Relaxed crystal structures

SnB2O3F2 (P31m), relaxed in r2SCAN:
{"group": "P31m", "cell": {"a": 4.509, "c": 4.78}, "sites": [["Sn", "1a", 0, 0, 0.706], ["B", "2b", "1/3", "2/3", 0.1047], ["F", "2b", "1/3", "2/3", 0.4006], ["O", "3c", 0.3941, 0, 0.0008]]}

InBF4 (R3m), relaxed in r2SCAN:
{"group": "R3m", "cell": {"a": 5.397, "c": 11.999}, "sites": [["In", "3a", 0, 0, 0.435], ["B", "3a", 0, 0, -0.0375], ["F", "3a", 0, 0, 0.0791], ["F", "9b", 0.8581, 0.1419, 0.9242]]}

InBF4 (P213), relaxed in r2SCAN:
{"group": "P2_13", "cell": {"a": 7.404}, "sites": [["In", "4a", 0.2469, 0.2469, 0.2469], ["B", "4a", 0.7627, 0.7627, 0.7627], ["F", "4a", 0.8716, 0.8716, 0.8716], ["F", "12b", 0.8514, 0.7291, 0.5983]]}

RbBF4 (P213), no spin, relaxed in r2SCAN:
{"group": "P2_13", "cell": {"a": 7.395}, "sites": [["Rb", "4a", 0.2504, 0.2504, 0.2504], ["B", "4a", 0.7794, 0.7794, 0.7794], ["F", "4a", 0.8892, 0.8892, 0.8892], ["F", "12b", 0.8687, 0.7481, 0.6154]]}

SnB5O7F3 (Cmc21), relaxed in r2SCAN:
{"group": "Cmc2_1", "cell": {"a": 9.973, "b": 8.668, "c": 8.098}, "sites": [["Sn", "4a", 0, 0.2767, 0.514], ["B", "4a", 0, 0.3196, 0.1376], ["B", "8b", 0.136, 0.141, 0.9443], ["B", "8b", 0.2347, 0.2577, 0.202], ["O", "4a", 0, 0.1843, 0.0235], ["O", "8b", 0.1146, 0.3232, 0.2456], ["O", "8b", 0.2436, 0.1751, 0.0592], ["O", "8b", 0.3486, 0.2759, 0.2913], ["F", "4a", 0, 0.4541, 0.0324], ["F", "8b", 0.134, -0.0189, 0.915]]}

GeB5O7F3 (Cmc21), relaxed in r2SCAN:
{"group": "Cmc2_1", "cell": {"a": 9.826, "b": 8.417, "c": 7.982}, "sites": [["Ge", "4a", 0, 0.2919, 0.514], ["B", "4a", 0, 0.3184, 0.1679], ["B", "8b", 0.1369, 0.1313, 0.9807], ["B", "8b", 0.2399, 0.259, 0.2364], ["O", "4a", 0, 0.1745, 0.064], ["O", "8b", 0.1149, 0.3266, 0.2805], ["O", "8b", 0.2469, 0.1698, 0.0948], ["O", "8b", 0.3529, 0.2842, 0.3262], ["F", "4a", 0, 0.4523, 0.054], ["F", "8b", 0.1361, -0.0338, 0.954]]}

GeB5O7F3 (Cc), relaxed in r2SCAN:
{"group": "Cc", "cell": {"a": 9.835, "b": 8.566, "c": 8.003, "beta": 89.38}, "sites": [["Ge", "4a", 0.988, 0.2074, 0.985], ["B", "4a", 0.0268, 0.178, 0.3488], ["B", "4a", 0.1687, 0.3558, 0.5427], ["B", "4a", 0.2678, 0.218, 0.2836], ["B", "4a", 0.2903, 0.2444, 0.7813], ["B", "4a", 0.3983, 0.1257, 0.0328], ["O", "4a", 0.0347, 0.3204, 0.4548], ["O", "4a", 0.146, 0.1516, 0.2529], ["O", "4a", 0.1775, 0.265, 0.6912], ["O", "4a", 0.2833, 0.3126, 0.4247], ["O", "4a", 0.2896, 0.1609, 0.9232], ["O", "4a", 0.3826, 0.1968, 0.1941], ["O", "4a", 0.4145, 0.3125, 0.7286], ["F", "4a", -0.0045, 0.0506, 0.4612], ["F", "4a", 0.1764, 0.4854, 0.0709], ["F", "4a", 0.4062, 0.0393, 0.5521]]}

GeB5O7F3 (Cc), relaxed in PBEsol:
{"group": "Cc", "cell": {"a": 9.869, "b": 8.559, "c": 8.034, "beta": 89.51}, "sites": [["Ge", "4a", 0.99, 0.2161, 0.985], ["B", "4a", 0.0258, 0.177, 0.3467], ["B", "4a", 0.1666, 0.3542, 0.5449], ["B", "4a", 0.2658, 0.2211, 0.2846], ["B", "4a", 0.2888, 0.2473, 0.785], ["B", "4a", 0.3976, 0.1304, 0.0362], ["O", "4a", 0.0325, 0.3163, 0.4583], ["O", "4a", 0.1437, 0.1589, 0.2457], ["O", "4a", 0.1747, 0.2675, 0.6967], ["O", "4a", 0.2803, 0.3092, 0.4295], ["O", "4a", 0.2873, 0.1665, 0.9291], ["O", "4a", 0.3826, 0.2004, 0.1985], ["O", "4a", 0.4127, 0.3123, 0.7298], ["F", "4a", 1.0019, 0.0439, 0.4535], ["F", "4a", 0.173, 0.4854, 0.069], ["F", "4a", 0.4049, 0.0359, 0.5546]]}

SbB5O8F2 (Cmc21), relaxed in r2SCAN:
{"group": "Cmc2_1", "cell": {"a": 9.801, "b": 8.508, "c": 8.023}, "sites": [["Sb", "4a", 0, 0.1834, 0], ["B", "4a", 0, 0.1662, 0.3684], ["B", "8b", 0.1345, 0.3632, 0.5483], ["B", "8b", 0.2388, 0.2373, 0.2922], ["O", "4a", 0, 0.0395, 0.4803], ["O", "4a", 0, 0.3192, 0.465], ["O", "8b", 0.1158, 0.1679, 0.2487], ["O", "8b", 0.1466, 0.2794, 0.703], ["O", "8b", 0.2469, 0.3229, 0.4356], ["F", "8b", 0.137, 0.4749, 0.0747]]}
